Relaxed crystal structures

KLi2Sb (Fm-3m), relaxed in r2SCAN:
{"group": "Fm-3m", "cell": {"a": 7.197}, "sites": [["Sb", "4a", 0, 0, 0], ["K", "4b", 0.5, 0.5, 0.5], ["Li", "8c", 0.25, 0.25, 0.25]]}

KY2SbTe2 (P-3m1), relaxed in r2SCAN:
{"group": "P-3m1", "cell": {"a": 4.449, "c": 11.791}, "sites": [["K", "1a", 0, 0, 0], ["Te", "2d", "1/3", "2/3", 0.202], ["Y", "2d", "2/3", "1/3", 0.3478], ["Sb", "1b", 0, 0, 0.5]]}

KLu2SbTe2 (P-3m1), relaxed in r2SCAN:
{"group": "P-3m1", "cell": {"a": 4.365, "c": 11.713}, "sites": [["K", "1a", 0, 0, 0], ["Te", "2d", "1/3", "2/3", 0.2062], ["Lu", "2d", "2/3", "1/3", 0.3502], ["Sb", "1b", 0, 0, 0.5]]}

KBa4Sb3O (I4/mcm), relaxed in r2SCAN:
{"group": "I4/mcm", "cell": {"a": 8.907, "c": 16.678}, "sites": [["K", "4c", 0, 0, 0], ["Sb", "4a", 0, 0, 0.25], ["O", "4b", 0, 0.5, 0.25], ["Sb", "8h", 0.3849, 0.8849, 0], ["Ba", "16l", 0.1577, 0.6577, 0.1546]]}
